Relaxed crystal structures

IrF4 (Fdd2), relaxed in r2SCAN:
{"group": "Fdd2", "cell": {"a": 9.235, "b": 9.684, "c": 5.727}, "sites": [["Ir", "8a", 0, 0, 0], ["F", "16b", 0.1246, 0.1688, 0.9963], ["F", "16b", 0.1232, 0.4196, 0.7175]]}

PdIr2F9 (P321), relaxed in r2SCAN:
{"group": "P321", "cell": {"a": 5.054, "c": 7.383}, "sites": [["Pd", "1a", 0, 0, 0], ["Ir", "2d", "1/3", "2/3", 0.3462], ["F", "3f", 0.6547, 0, 0.5], ["F", "6g", 0.0353, 0.3502, 0.1912]]}

PdIr2F9 (P-1), relaxed in r2SCAN:
{"group": "P-1", "cell": {"a": 4.995, "b": 5.505, "c": 11.386, "alpha": 96.14, "beta": 101.88, "gamma": 89.76}, "sites": [["Ir", "1a", 0, 0, 0], ["Ir", "1e", 0.5, 0.5, 0], ["Ir", "2i", 0.3302, 0.3376, 0.6715], ["Pd", "2i", 0.1707, 0.1636, 0.3351], ["F", "2i", 0.2484, 0.073, 0.1584], ["F", "2i", 0.148, 0.3022, 0.9479], ["F", "2i", 0.7001, 0.1991, 0.0527], ["F", "2i", 0.5823, 0.4267, 0.8342], ["F", "2i", 0.0893, 0.2512, 0.5141], ["F", "2i", 0.4471, 0.6289, 0.6143], ["F", "2i", 0.2109, 0.0443, 0.726], ["F", "2i", 0.0415, 0.5186, 0.7291], ["F", "2i", 0.6174, 0.1601, 0.6109]]}

EuIr2P2 (P3221), relaxed in r2SCAN:
{"group": "P3_221", "cell": {"a": 6.679, "c": 7.08}, "sites": [["Eu", "3a", 0.3964, 0, "2/3"], ["Ir", "3a", 0.8687, 0, "2/3"], ["Ir", "3b", 0.4882, 0, "1/6"], ["P", "6c", 0.1194, 0.7797, 0.0433]]}

Tl2IrF6 (P-3m1), relaxed in r2SCAN:
{"group": "P-3m1", "cell": {"a": 5.969, "c": 4.771}, "sites": [["Tl", "2d", "1/3", "2/3", 0.2916], ["Ir", "1a", 0, 0, 0], ["F", "6i", 0.1577, 0.8423, 0.7758]]}

Tl2PtF6 (P-3m1), relaxed in r2SCAN:
{"group": "P-3m1", "cell": {"a": 5.96, "c": 4.766}, "sites": [["Tl", "2d", "1/3", "2/3", 0.2919], ["Pt", "1a", 0, 0, 0], ["F", "6i", 0.1588, 0.8412, 0.7783]]}
